Relaxed structures from a DFT study of the reaction O-H* + Hf(OtBu)4 → O-Hf(OtBu)3* + tBuOH (first ligand exchange) on hydroxylated α-Al2O3(0001), with 15.3 bridging OH per nm²

They can include metastable forms and reference structures, such as a clean host or a free molecule. Learned potentials proposed many of the starting structures, and made any amorphous part.

A slab (Al49C12H47HfO87), relaxed in r2SCAN+rVV10 with the first 35 atoms held:
196
Lattice="12.5758 0 0 -6.2879 10.891 0 0 0 30" pbc="T T F"
Al 0.001 0 6
Al 8.085 1.556 6
Al 3.594 3.112 6
Al -0.897 4.668 6
Al 7.187 6.224 6
Al 2.696 7.78 6
Al -1.796 9.335 6
O 11.002 0.59 6.137
O 1.299 1.069 6.137
O 3.871 1.453 6.137
O 6.511 2.146 6.137
O 9.383 2.625 6.137
O -0.621 3.009 6.137
O 2.019 3.702 6.137
O 4.892 4.181 6.137
O 7.464 4.565 6.137
O -2.472 5.258 6.137
O 0.401 5.737 6.137
O 2.972 6.121 6.137
O 5.612 6.814 6.137
O -4.091 7.293 6.137
O -1.519 7.677 6.137
O 1.121 8.369 6.137
O 3.994 8.848 6.137
O 6.565 9.233 6.137
O -3.37 9.925 6.137
O -0.498 10.404 6.137
O 2.074 10.789 6.137
Al 5.391 1.038 7.002
Al 0.899 2.594 7.002
Al 8.984 4.149 7.002
Al 4.492 5.705 7.002
Al 0.001 7.261 7.002
Al -4.491 8.817 7.002
Al 3.594 10.373 7.002
Al 2.694 0.518 7.28
Al 10.781 2.076 7.282
Al 6.29 3.631 7.28
Al 1.795 5.186 7.278
Al -2.695 6.741 7.281
Al 5.392 8.299 7.282
Al 0.9 9.856 7.281
O 4.279 0.065 8.282
O 6.789 0.558 8.282
O 9.599 0.933 8.278
O -0.215 1.622 8.281
O 2.299 2.113 8.27
O 5.109 2.488 8.278
O 7.868 3.176 8.282
O 10.382 3.668 8.28
O 0.611 4.049 8.279
O 3.379 4.736 8.274
O 5.89 5.226 8.276
O 8.699 5.598 8.278
O -1.116 6.292 8.281
O 1.398 6.788 8.278
O 4.206 7.155 8.28
O 6.971 7.845 8.277
O -3.091 8.338 8.278
O -0.284 8.715 8.284
O 2.478 9.401 8.284
O 4.994 9.895 8.281
O -4.773 10.266 8.276
Al 3.596 3.11 9.131
Al 7.187 6.223 9.149
Al 2.696 7.781 9.15
Al 0.008 0 9.158
Al 8.09 1.555 9.154
Al -0.907 4.666 9.164
Al -1.803 9.336 9.151
Al 5.39 1.034 9.616
Al 0.897 2.584 9.609
Al 8.982 4.149 9.618
Al 4.495 5.708 9.608
Al -0.01 7.276 9.599
Al -4.493 8.819 9.613
Al 3.604 10.377 9.614
O 2.214 3.603 10.426
O 8.369 0.125 10.461
O 11.189 0.485 10.472
O 1.115 0.956 10.457
O 3.867 1.667 10.46
O 6.695 2.03 10.473
O 9.2 2.523 10.473
O -0.6 3.242 10.476
O 4.704 4.075 10.464
O 7.456 4.784 10.466
O -2.281 5.133 10.47
O 0.207 5.66 10.458
O 2.954 6.337 10.461
O 5.801 6.704 10.456
O 8.295 7.179 10.454
O -1.523 7.896 10.472
O 1.304 8.249 10.486
O 3.818 8.736 10.463
O 6.569 9.457 10.467
O -3.183 9.816 10.465
O -0.673 10.289 10.478
Al 1.768 5.172 11.296
Al 2.693 0.512 11.428
Al 10.79 2.089 11.399
Al 6.29 3.627 11.397
Al -2.72 6.712 11.375
Al 5.413 8.306 11.409
Al 0.923 9.859 11.373
Al -0.017 0.028 11.731
Al 8.066 1.583 11.73
Al 3.581 3.1 11.683
Al 7.15 6.241 11.718
Al 2.732 7.803 11.724
Al -1.817 9.342 11.713
Al -0.844 4.69 11.773
O 2.433 2.023 12.529
O 4.253 7.333 12.525
O 6.945 0.425 12.614
O 9.607 1.119 12.579
O -0.411 1.556 12.628
H 0.337 2.177 12.641
O 5.108 2.665 12.561
O 7.653 3.101 12.632
O -1.998 3.568 12.627
O 0.705 4.378 12.64
O 3.197 4.677 12.591
O 5.997 5.125 12.596
H 4 5.238 12.619
O 8.675 5.749 12.567
O -1.384 6.209 12.618
O 6.784 7.77 12.62
O -2.973 8.225 12.571
H 7.541 8.379 12.64
O -0.264 8.817 12.612
O 2.283 9.33 12.601
O 5.135 9.793 12.599
H 3.038 9.943 12.644
O -4.772 10.448 12.587
O -2.206 10.846 12.635
H 4.803 0.603 12.681
H 8.394 3.73 12.666
O 1.658 6.714 12.745
H -0.79 6.964 12.68
H 0.866 7.262 12.857
H 7.363 0.152 13.435
H 9.773 1.375 13.486
H 2.35 2.156 13.49
H 5.234 2.887 13.483
H -1.613 3.282 13.46
H 6.314 4.88 13.469
H 8.846 5.998 13.476
H 4.327 7.12 13.459
H -2.743 8.02 13.479
H -0.173 9.216 13.482
H 5.443 9.491 13.457
H -4.619 10.746 13.486
Hf 1.789 4.986 14.304
H -2.061 5.125 14.726
H -1.281 7.506 14.751
H 3.477 8.603 14.811
H 2.852 0.529 14.94
H 5.717 7.273 14.919
O 2.138 3.135 14.97
O 3.379 5.957 15.053
H 4.597 2.088 15.356
H 1.186 0.791 15.545
O 0.399 5.644 15.479
C 2.25 0.889 15.78
C -1.888 5.056 15.801
C -1.127 7.446 15.828
C 3.267 8.23 15.816
C 5.404 6.902 15.9
H 2.181 8.167 15.92
H -1.606 4.029 16.048
H 5.819 5.898 16.028
C 3.88 6.845 16.033
C 2.579 2.356 16.07
H -0.315 8.124 16.104
C 4.091 2.526 16.22
C -0.759 6.008 16.194
H 4.341 3.587 16.275
H -2.812 5.294 16.335
H -2.036 7.767 16.342
H 3.647 8.949 16.547
H 2.475 0.259 16.643
H 5.841 7.551 16.663
H 4.463 2.024 17.116
H 0.771 2.706 17.187
C 1.849 2.817 17.327
C 3.511 6.339 17.427
H 2.061 3.869 17.522
H 2.428 6.224 17.5
H 3.976 5.371 17.619
C -0.478 5.911 17.692
H -0.165 4.9 17.954
H 0.314 6.605 17.976
H 2.15 2.232 18.198
H 3.841 7.037 18.2
H -1.373 6.158 18.267

A slab (Al49C12H47HfO87), relaxed in r2SCAN+rVV10 with the first 35 atoms held:
196
Lattice="12.5758 0 0 -6.2879 10.891 0 0 0 30" pbc="T T F"
Al 0.001 0 6
Al 8.085 1.556 6
Al 3.594 3.112 6
Al -0.897 4.668 6
Al 7.187 6.224 6
Al 2.696 7.78 6
Al -1.796 9.335 6
O 11.002 0.59 6.137
O 1.299 1.069 6.137
O 3.871 1.453 6.137
O 6.511 2.146 6.137
O 9.383 2.625 6.137
O -0.621 3.009 6.137
O 2.019 3.702 6.137
O 4.892 4.181 6.137
O 7.464 4.565 6.137
O -2.472 5.258 6.137
O 0.401 5.737 6.137
O 2.972 6.121 6.137
O 5.612 6.814 6.137
O -4.091 7.293 6.137
O -1.519 7.677 6.137
O 1.121 8.369 6.137
O 3.994 8.848 6.137
O 6.565 9.233 6.137
O -3.37 9.925 6.137
O -0.498 10.404 6.137
O 2.074 10.789 6.137
Al 5.391 1.038 7.002
Al 0.899 2.594 7.002
Al 8.984 4.149 7.002
Al 4.492 5.705 7.002
Al 0.001 7.261 7.002
Al -4.491 8.817 7.002
Al 3.594 10.373 7.002
Al 2.694 0.518 7.279
Al 10.781 2.076 7.282
Al 6.29 3.631 7.28
Al 1.795 5.187 7.278
Al -2.695 6.741 7.281
Al 5.392 8.299 7.282
Al 0.9 9.856 7.28
O 4.279 0.065 8.281
O 6.79 0.558 8.282
O 9.6 0.933 8.278
O -0.214 1.622 8.281
O 2.299 2.113 8.27
O 5.109 2.487 8.278
O 7.868 3.176 8.283
O 10.382 3.668 8.28
O 0.611 4.049 8.28
O 3.379 4.736 8.274
O 5.89 5.226 8.277
O 8.699 5.598 8.279
O -1.116 6.291 8.281
O 1.398 6.787 8.277
O 4.206 7.155 8.28
O 6.97 7.845 8.277
O -3.091 8.337 8.277
O -0.285 8.714 8.283
O 2.478 9.401 8.284
O 4.994 9.895 8.28
O -4.773 10.266 8.276
Al 3.596 3.111 9.13
Al 7.186 6.223 9.149
Al -1.803 9.336 9.149
Al 8.091 1.556 9.154
Al -0.907 4.666 9.166
Al 2.696 7.781 9.151
Al -6.281 10.89 9.158
Al 5.391 1.034 9.615
Al 0.897 2.585 9.609
Al 8.981 4.15 9.619
Al 4.494 5.709 9.609
Al -0.009 7.276 9.599
Al -4.495 8.819 9.613
Al 3.604 10.376 9.615
O 2.213 3.602 10.429
O 8.37 0.127 10.461
O 11.189 0.487 10.471
O 1.118 0.956 10.459
O 3.866 1.666 10.459
O 6.694 2.03 10.475
O 9.2 2.524 10.474
O -0.599 3.243 10.477
O 4.703 4.073 10.464
O 7.454 4.784 10.467
O -2.281 5.132 10.472
O 0.207 5.659 10.459
O 2.955 6.336 10.46
O 5.8 6.705 10.458
O 8.295 7.179 10.454
O -1.523 7.895 10.471
O 1.305 8.251 10.484
O 3.818 8.737 10.464
O 6.569 9.458 10.468
O -3.182 9.814 10.463
O -0.673 10.289 10.475
Al 1.768 5.176 11.3
Al 2.696 0.51 11.422
Al 10.79 2.091 11.398
Al 6.289 3.626 11.401
Al -2.72 6.711 11.374
Al 5.411 8.305 11.418
Al 0.923 9.86 11.37
Al -0.015 0.028 11.73
Al 8.066 1.583 11.731
Al 3.579 3.098 11.678
Al 7.149 6.241 11.718
Al 2.733 7.806 11.725
Al -1.816 9.34 11.71
Al -0.841 4.691 11.776
O 2.428 2.024 12.534
O 4.246 7.352 12.537
O 6.943 0.427 12.612
O 9.608 1.122 12.58
O -0.405 1.561 12.617
H 0.344 2.182 12.622
O 5.101 2.664 12.565
O 7.651 3.102 12.633
O -1.992 3.569 12.635
O 0.709 4.381 12.648
O 3.199 4.67 12.591
O 5.991 5.127 12.593
H 4.01 5.217 12.625
O 8.674 5.748 12.567
O -1.383 6.212 12.617
O 6.787 7.77 12.618
O -2.972 8.224 12.572
H 7.547 8.377 12.633
O -0.263 8.818 12.606
O 2.278 9.333 12.6
O 5.136 9.8 12.598
H 3.035 9.942 12.647
O -4.766 10.444 12.582
O -2.207 10.846 12.628
H 4.803 0.602 12.682
H 8.389 3.733 12.669
O 1.656 6.71 12.734
H -0.79 6.968 12.672
H 0.861 7.255 12.845
H 7.357 0.151 13.434
H 9.768 1.384 13.487
H 2.392 2.135 13.497
H 5.212 2.88 13.491
H -1.594 3.277 13.46
H 6.293 4.893 13.474
H 8.843 5.996 13.476
H 4.276 7.044 13.452
H -2.733 8.013 13.476
H -0.168 9.214 13.477
H 5.422 9.493 13.462
H -4.59 10.7 13.488
Hf 1.807 4.985 14.309
H -2.033 5.224 14.732
H -1.184 7.589 14.711
H 3.123 0.686 14.892
H 0.52 1.113 14.901
O 3.445 5.993 14.948
H 5.705 7.414 14.882
H 3.406 8.637 14.889
O 2.142 3.173 15.041
O 0.432 5.677 15.483
C -1.881 5.192 15.812
C 5.426 6.982 15.847
C -1.027 7.546 15.788
C 3.153 1.17 15.872
C 0.66 1.508 15.91
H 5.898 5.997 15.922
C 3.226 8.197 15.872
H 4.118 1.676 15.957
C 3.909 6.833 15.99
H 2.146 8.072 15.984
H -0.192 8.202 16.045
H -0.133 2.24 16.082
C 2.023 2.184 16.053
H -1.657 4.163 16.105
C -0.714 6.105 16.186
H -2.8 5.497 16.32
H -1.922 7.912 16.296
H 3.105 0.394 16.64
H 0.544 0.697 16.633
H 5.834 7.616 16.638
H 3.58 8.887 16.642
C 3.592 6.204 17.344
C 2.139 2.84 17.423
H 4.126 5.258 17.449
H 2.522 6.007 17.425
H 1.398 3.635 17.519
H 3.129 3.277 17.551
C -0.441 6.034 17.686
H -0.212 5.01 17.985
H 0.404 6.672 17.951
H 1.976 2.111 18.22
H 3.891 6.861 18.165
H -1.315 6.367 18.251

A slab (Al49C12H47HfO87), relaxed in r2SCAN+rVV10 with the first 35 atoms held:
196
Lattice="12.5758 0 0 -6.2879 10.891 0 0 0 30" pbc="T T F"
Al 0.001 0 6
Al 8.085 1.556 6
Al 3.594 3.112 6
Al -0.897 4.668 6
Al 7.187 6.224 6
Al 2.696 7.78 6
Al -1.796 9.335 6
O 11.002 0.59 6.137
O 1.299 1.069 6.137
O 3.871 1.453 6.137
O 6.511 2.146 6.137
O 9.383 2.625 6.137
O -0.621 3.009 6.137
O 2.019 3.702 6.137
O 4.892 4.181 6.137
O 7.464 4.565 6.137
O -2.472 5.258 6.137
O 0.401 5.737 6.137
O 2.972 6.121 6.137
O 5.612 6.814 6.137
O -4.091 7.293 6.137
O -1.519 7.677 6.137
O 1.121 8.369 6.137
O 3.994 8.848 6.137
O 6.565 9.233 6.137
O -3.37 9.925 6.137
O -0.498 10.404 6.137
O 2.074 10.789 6.137
Al 5.391 1.038 7.002
Al 0.899 2.594 7.002
Al 8.984 4.149 7.002
Al 4.492 5.705 7.002
Al 0.001 7.261 7.002
Al -4.491 8.817 7.002
Al 3.594 10.373 7.002
Al 2.694 0.516 7.281
Al 10.778 2.073 7.282
Al 6.291 3.63 7.28
Al 1.796 5.191 7.278
Al -2.695 6.744 7.28
Al 5.39 8.298 7.282
Al 0.899 9.854 7.283
O 4.271 0.069 8.284
O 6.786 0.56 8.28
O 9.597 0.933 8.279
O -0.215 1.621 8.285
O 2.295 2.115 8.28
O 5.105 2.487 8.281
O 7.871 3.174 8.283
O 10.386 3.666 8.283
O 0.612 4.043 8.279
O 3.38 4.731 8.269
O 5.895 5.223 8.276
O 8.704 5.597 8.279
O -1.117 6.29 8.278
O 1.397 6.786 8.277
O 4.212 7.156 8.273
O 6.974 7.843 8.28
O -3.093 8.341 8.277
O -0.288 8.716 8.279
O 2.477 9.401 8.28
O 4.992 9.893 8.277
O -4.778 10.269 8.281
Al 3.594 3.117 9.131
Al -0.901 4.669 9.147
Al 8.087 1.549 9.155
Al 7.195 6.221 9.151
Al 2.701 7.785 9.166
Al -1.802 9.337 9.156
Al 6.285 10.886 9.154
Al 5.384 1.037 9.616
Al 0.897 2.586 9.604
Al 8.985 4.143 9.617
Al 4.506 5.711 9.596
Al -0.008 7.277 9.605
Al -4.496 8.813 9.617
Al 3.587 10.362 9.619
O 0.208 5.627 10.447
O 2.977 6.341 10.421
O 8.358 0.121 10.466
O 11.182 0.473 10.467
O 1.103 0.962 10.479
O 3.847 1.679 10.47
O 6.691 2.034 10.472
O 9.204 2.518 10.476
O -0.599 3.221 10.494
O 2.2 3.62 10.453
O 4.708 4.074 10.458
O 7.468 4.782 10.467
O -2.277 5.131 10.473
O 5.809 6.692 10.457
O 8.31 7.18 10.465
O -1.524 7.905 10.46
O 1.299 8.25 10.472
O 3.795 8.733 10.466
O 6.556 9.442 10.468
O -3.195 9.816 10.473
O -0.69 10.303 10.469
Al 1.803 5.257 11.292
Al 2.676 0.514 11.41
Al 10.784 2.061 11.404
Al 6.297 3.625 11.395
Al -2.676 6.736 11.391
Al 5.368 8.268 11.406
Al 0.902 9.851 11.391
Al 8.062 1.573 11.731
Al 3.59 3.12 11.677
Al -0.885 4.673 11.723
Al 7.179 6.24 11.719
Al -1.821 9.369 11.73
Al 6.24 10.852 11.721
Al 2.633 7.762 11.781
O 4.216 7.298 12.515
O 4.037 0.006 12.625
O 6.933 0.445 12.609
O 9.602 1.108 12.576
O 2.346 2.102 12.571
O 5.095 2.651 12.566
O 7.658 3.098 12.632
H 1.085 3.377 12.606
O -1.983 3.547 12.632
O 3.246 4.666 12.603
O 6.03 5.113 12.594
H 4.021 5.266 12.564
O 8.72 5.76 12.575
O -1.277 6.206 12.591
O 1.605 6.57 12.643
H -0.521 6.82 12.619
O 6.77 7.751 12.626
O -2.942 8.221 12.604
H 7.516 8.372 12.65
O -0.277 8.884 12.561
O 2.256 9.312 12.637
O 5.101 9.748 12.588
O -4.78 10.45 12.579
H 4.776 0.634 12.681
O -0.457 1.459 12.665
H 0.393 1.904 12.74
H 8.401 3.724 12.663
O 0.711 4.278 12.655
H 3.036 9.892 12.656
H 7.31 0.161 13.445
H 9.77 1.344 13.488
H 2.52 2.201 13.527
H 5.196 2.894 13.488
H -1.615 3.29 13.481
H 6.365 4.837 13.451
H 8.853 6.028 13.484
H 4.27 7.225 13.474
H -2.603 7.977 13.468
H -0.078 9.1 13.472
H 5.367 9.47 13.466
H -4.591 10.658 13.494
Hf 1.92 5.374 14.301
H -1.999 5.409 14.657
H -1.04 7.736 14.689
O 2.357 3.476 14.938
H 5.555 8.066 14.903
H 0.563 1.495 14.997
H 3.075 0.91 15.059
O 3.409 6.413 15.065
H 4.048 8.914 15.361
O 0.441 5.763 15.49
H 5.949 5.788 15.516
C -1.908 5.383 15.744
C 4.83 8.232 15.706
C -0.926 7.687 15.772
C 0.695 2.052 15.928
H -0.021 2.877 15.929
C 3.141 1.481 15.99
C 2.113 2.614 16.038
H 4.151 1.895 16.052
H -1.771 4.347 16.062
C 4.207 6.898 16.128
H -0.058 8.287 16.055
H -2.828 5.756 16.203
C -0.706 6.228 16.166
H -1.813 8.107 16.251
C 5.316 5.883 16.402
H 5.358 8.696 16.542
H 4.887 4.906 16.628
H 3.003 0.787 16.823
H 0.463 1.387 16.764
H 2.532 7.812 17.126
H 5.942 6.197 17.24
C 2.262 3.374 17.353
H 1.582 4.226 17.366
C 3.328 7.101 17.358
H 3.283 3.741 17.465
C -0.487 6.117 17.673
H 2.869 6.158 17.656
H -0.363 5.073 17.965
H 0.404 6.671 17.971
H 2.034 2.733 18.208
H -1.345 6.521 18.214
H 3.909 7.488 18.198

A slab (Al49C12H47HfO87), relaxed in r2SCAN+rVV10 with the first 35 atoms held:
196
Lattice="12.5758 0 0 -6.2879 10.891 0 0 0 30" pbc="T T F"
Al 0.001 0 6
Al 8.085 1.556 6
Al 3.594 3.112 6
Al -0.897 4.668 6
Al 7.187 6.224 6
Al 2.696 7.78 6
Al -1.796 9.335 6
O 11.002 0.59 6.137
O 1.299 1.069 6.137
O 3.871 1.453 6.137
O 6.511 2.146 6.137
O 9.383 2.625 6.137
O -0.621 3.009 6.137
O 2.019 3.702 6.137
O 4.892 4.181 6.137
O 7.464 4.565 6.137
O -2.472 5.258 6.137
O 0.401 5.737 6.137
O 2.972 6.121 6.137
O 5.612 6.814 6.137
O -4.091 7.293 6.137
O -1.519 7.677 6.137
O 1.121 8.369 6.137
O 3.994 8.848 6.137
O 6.565 9.233 6.137
O -3.37 9.925 6.137
O -0.498 10.404 6.137
O 2.074 10.788 6.137
Al 5.39 1.038 7.002
Al 0.899 2.594 7.002
Al 8.984 4.149 7.002
Al 4.492 5.705 7.002
Al 0.001 7.261 7.002
Al -4.49 8.817 7.002
Al 3.594 10.373 7.002
Al 2.694 0.518 7.28
Al 10.781 2.075 7.282
Al 6.291 3.631 7.281
Al 1.795 5.187 7.279
Al -2.695 6.741 7.281
Al 5.392 8.299 7.282
Al 0.9 9.856 7.281
O 4.279 0.066 8.282
O 6.79 0.558 8.282
O 9.599 0.933 8.279
O -0.215 1.622 8.281
O 2.299 2.113 8.27
O 5.109 2.488 8.279
O 7.868 3.176 8.283
O 10.382 3.668 8.28
O 0.611 4.049 8.279
O 3.379 4.736 8.274
O 5.89 5.226 8.277
O 8.699 5.598 8.279
O -1.116 6.292 8.281
O 1.398 6.788 8.278
O 4.206 7.155 8.281
O 6.971 7.845 8.277
O -3.091 8.338 8.278
O -0.284 8.715 8.284
O 2.478 9.401 8.284
O 4.994 9.895 8.281
O -4.773 10.266 8.276
Al 3.596 3.11 9.132
Al 7.187 6.223 9.149
Al 0.008 0 9.157
Al 8.09 1.555 9.154
Al -0.907 4.666 9.164
Al 2.696 7.781 9.15
Al -1.803 9.337 9.151
Al 5.39 1.034 9.617
Al 0.897 2.584 9.609
Al 8.982 4.149 9.618
Al 4.495 5.708 9.608
Al -0.01 7.276 9.599
Al -4.493 8.819 9.613
Al 3.604 10.376 9.615
O 2.214 3.603 10.427
O 8.37 0.126 10.462
O 11.188 0.486 10.472
O 1.115 0.955 10.457
O 3.867 1.667 10.462
O 6.696 2.03 10.474
O 9.201 2.524 10.475
O -0.6 3.241 10.475
O 4.703 4.076 10.465
O 7.456 4.784 10.466
O -2.281 5.132 10.472
O 0.207 5.66 10.457
O 2.954 6.337 10.462
O 5.801 6.704 10.457
O 8.295 7.179 10.454
O -1.523 7.896 10.472
O 1.304 8.25 10.486
O 3.818 8.735 10.463
O 6.569 9.457 10.466
O -3.183 9.816 10.465
O -0.673 10.29 10.478
Al 1.767 5.173 11.295
Al 2.693 0.512 11.429
Al 10.791 2.089 11.4
Al 6.29 3.627 11.397
Al -2.72 6.713 11.375
Al 5.413 8.305 11.409
Al 0.923 9.86 11.373
Al 12.559 0.026 11.729
Al 8.067 1.583 11.73
Al 3.58 3.101 11.685
Al 7.15 6.241 11.718
Al 2.732 7.804 11.725
Al -1.817 9.342 11.713
Al -0.846 4.691 11.772
O 2.434 2.022 12.531
O 4.252 7.332 12.527
O 6.945 0.425 12.614
O 9.608 1.12 12.581
O -0.408 1.554 12.627
H 0.341 2.173 12.637
O 5.109 2.665 12.56
O 7.653 3.101 12.633
O -1.988 3.564 12.637
O 0.703 4.379 12.637
O 3.194 4.676 12.594
O 5.998 5.125 12.597
H 3.996 5.238 12.624
O 8.676 5.748 12.567
O -1.384 6.21 12.617
O 6.784 7.769 12.62
O -2.974 8.225 12.57
H 7.541 8.379 12.639
O -0.264 8.817 12.611
O 2.283 9.331 12.601
O 5.135 9.792 12.597
H 3.037 9.943 12.645
O -4.772 10.446 12.586
O -2.206 10.846 12.636
H 4.803 0.603 12.682
H 8.393 3.731 12.67
O 1.656 6.716 12.745
H -0.79 6.965 12.679
H 0.864 7.266 12.855
H 7.361 0.151 13.436
H 9.767 1.389 13.486
H 2.331 2.162 13.49
H 5.237 2.887 13.483
H -1.574 3.269 13.454
H 6.317 4.878 13.468
H 8.849 5.994 13.476
H 4.326 7.116 13.459
H -2.747 8.023 13.479
H -0.175 9.216 13.482
H 5.44 9.492 13.456
H -4.623 10.742 13.485
Hf 1.777 4.992 14.303
H -2.064 5.145 14.728
H -1.281 7.532 14.736
H 3.448 8.596 14.822
H 2.781 0.516 14.948
H 5.7 7.288 14.919
O 2.081 3.133 14.968
O 3.38 5.944 15.053
H 4.531 2.061 15.338
H 1.112 0.799 15.539
O 0.394 5.672 15.473
C 2.175 0.887 15.781
C -1.895 5.091 15.804
C -1.127 7.479 15.814
C 3.237 8.214 15.822
C 5.393 6.917 15.902
H 2.151 8.133 15.919
H 5.824 5.921 16.035
C 3.869 6.837 16.036
C 2.521 2.35 16.067
H -1.62 4.066 16.065
H -0.316 8.159 16.085
C 4.035 2.504 16.206
C -0.762 6.043 16.189
H 4.298 3.562 16.261
H -2.819 5.342 16.333
H -2.037 7.804 16.325
H 2.388 0.257 16.649
H 3.601 8.934 16.56
H 5.819 7.578 16.661
H 4.408 1.996 17.099
H 0.723 2.719 17.193
C 1.803 2.82 17.327
C 3.509 6.321 17.428
H 2.027 3.87 17.52
H 2.428 6.196 17.504
H 3.984 5.356 17.613
C -0.479 5.956 17.687
H -0.165 4.947 17.955
H 0.313 6.653 17.966
H 2.104 2.234 18.198
H 3.835 7.018 18.204
H -1.373 6.206 18.262

A slab (Al49C12H47HfO87), relaxed in r2SCAN+rVV10 with the first 35 atoms held:
196
Lattice="12.5758 0 0 -6.2879 10.891 0 0 0 30" pbc="T T F"
Al 0.001 0 6
Al 8.085 1.556 6
Al 3.594 3.112 6
Al -0.897 4.668 6
Al 7.187 6.224 6
Al 2.696 7.78 6
Al -1.796 9.335 6
O 11.002 0.59 6.137
O 1.299 1.069 6.137
O 3.871 1.453 6.137
O 6.511 2.146 6.137
O 9.383 2.625 6.137
O -0.621 3.009 6.137
O 2.019 3.702 6.137
O 4.892 4.181 6.137
O 7.464 4.565 6.137
O -2.472 5.258 6.137
O 0.401 5.737 6.137
O 2.972 6.121 6.137
O 5.612 6.814 6.137
O -4.091 7.293 6.137
O -1.519 7.677 6.137
O 1.121 8.369 6.137
O 3.994 8.848 6.137
O 6.565 9.233 6.137
O -3.37 9.925 6.137
O -0.498 10.404 6.137
O 2.074 10.789 6.137
Al 5.391 1.038 7.002
Al 0.899 2.594 7.002
Al 8.984 4.149 7.002
Al 4.492 5.705 7.002
Al 0.001 7.261 7.002
Al -4.491 8.817 7.002
Al 3.594 10.373 7.002
Al 2.694 0.517 7.28
Al 10.782 2.075 7.281
Al 6.288 3.633 7.278
Al 1.797 5.188 7.282
Al -2.693 6.742 7.282
Al 5.389 8.3 7.282
Al 0.899 9.852 7.28
O 4.276 0.064 8.282
O 6.786 0.563 8.283
O 9.593 0.935 8.278
O -0.214 1.621 8.28
O 2.302 2.111 8.276
O 5.106 2.488 8.277
O 7.863 3.18 8.284
O 10.382 3.67 8.278
O 0.618 4.042 8.277
O 3.382 4.733 8.276
O 5.891 5.227 8.279
O 8.699 5.599 8.28
O -1.11 6.284 8.283
O 1.401 6.782 8.277
O 4.208 7.156 8.279
O 6.968 7.845 8.281
O -3.092 8.336 8.275
O -0.283 8.711 8.278
O 2.473 9.405 8.279
O 4.991 9.898 8.274
O -4.774 10.267 8.278
Al 8.085 1.56 9.144
Al 3.594 3.113 9.132
Al -1.796 9.327 9.147
Al 0.001 -0.001 9.156
Al -0.889 4.661 9.156
Al 7.185 6.227 9.151
Al 2.697 7.78 9.157
Al 5.385 1.032 9.606
Al 0.9 2.588 9.615
Al 8.985 4.156 9.608
Al 4.484 5.711 9.614
Al 0.006 7.245 9.617
Al -4.499 8.82 9.612
Al 3.587 10.379 9.61
O 2.213 3.592 10.449
O 3.793 8.756 10.449
O 8.342 0.135 10.468
O 11.18 0.485 10.465
O 1.117 0.959 10.468
O 3.882 1.664 10.474
O 6.669 2.044 10.487
O 9.193 2.522 10.457
O -0.617 3.229 10.465
O 4.718 4.073 10.468
O 7.459 4.805 10.469
O -2.281 5.139 10.467
O 0.231 5.626 10.485
O 2.969 6.335 10.462
O 5.793 6.702 10.477
O 8.305 7.187 10.457
O -1.521 7.887 10.46
O 1.302 8.25 10.468
O 6.558 9.462 10.459
O -3.187 9.803 10.469
O -0.688 10.294 10.469
Al 2.698 0.497 11.411
Al 10.781 2.074 11.389
Al 6.295 3.672 11.37
Al 1.84 5.173 11.443
Al -2.69 6.721 11.389
Al 5.376 8.318 11.401
Al 0.892 9.847 11.369
Al 12.551 0.016 11.733
Al 8.064 1.59 11.706
Al 3.555 3.105 11.672
Al -0.898 4.683 11.726
Al 7.174 6.29 11.722
Al 2.677 7.804 11.731
Al -1.827 9.309 11.714
O 6.867 0.514 12.626
O 9.582 1.113 12.573
O -0.426 1.546 12.621
O 2.462 1.969 12.57
H 0.318 2.173 12.627
O 7.661 3.127 12.578
O -2.045 3.558 12.602
H 8.417 3.74 12.595
O 0.629 4.204 12.589
O 3.231 4.595 12.63
O 8.699 5.757 12.558
O -1.317 6.197 12.632
H 4.383 6.458 12.567
O 4.226 7.408 12.574
O 6.778 7.801 12.607
O -2.949 8.193 12.603
H 7.516 8.431 12.641
O -0.267 8.88 12.553
O 2.249 9.357 12.599
O 5.103 9.798 12.581
H 3.017 9.953 12.635
O -4.773 10.425 12.576
O -2.222 10.812 12.645
H 4.905 0.395 12.672
O 5.098 2.838 12.713
O 6.052 5.165 12.692
O 1.613 6.646 12.66
H -0.563 6.81 12.662
H 5.519 2.018 13.001
H -1.673 3.285 13.444
H 5.34 9.442 13.441
H 7.246 0.206 13.456
H 9.753 1.348 13.484
H 2.771 1.89 13.482
H 0.787 4.474 13.495
H 6.588 4.874 13.458
H 8.864 5.98 13.474
H 2.069 6.41 13.482
H -2.594 7.927 13.454
H -0.069 9.036 13.475
H -4.627 10.687 13.486
Hf 4.331 4.386 14.324
H 8.732 4.073 14.684
H 3.022 8.499 14.714
H 0.952 1.946 14.754
H 7.303 2.057 14.816
H 3 0.298 15.006
O 3.455 2.845 15.142
O 6.111 4.359 15.235
O 3.448 5.888 15.183
H 4.66 8.22 15.311
H 1.127 7.055 15.573
C 3.606 8.246 15.598
C 1.187 2.347 15.741
H 0.948 3.414 15.747
C 8.464 4.352 15.704
H 8.44 5.443 15.785
C 7.083 2.267 15.864
C 3.044 0.672 16.032
H 6.095 1.868 16.104
C 2.661 2.151 16.092
C 7.093 3.782 16.072
C 3.202 6.886 16.16
H 4.072 0.536 16.375
H 9.238 3.98 16.379
H 3.463 9.022 16.355
H 0.546 1.85 16.474
H 7.825 1.773 16.496
C 1.709 6.863 16.479
H 2.387 0.069 16.661
H 1.42 5.886 16.872
H 5.09 6.593 17.147
H 1.454 7.623 17.22
C 4.03 6.58 17.403
C 2.935 2.704 17.485
H 2.659 3.759 17.53
C 6.78 4.123 17.526
H 3.995 2.609 17.726
H 6.847 5.2 17.686
H 5.77 3.804 17.782
H 3.788 5.593 17.799
H 2.359 2.163 18.238
H 7.483 3.631 18.202
H 3.848 7.322 18.183
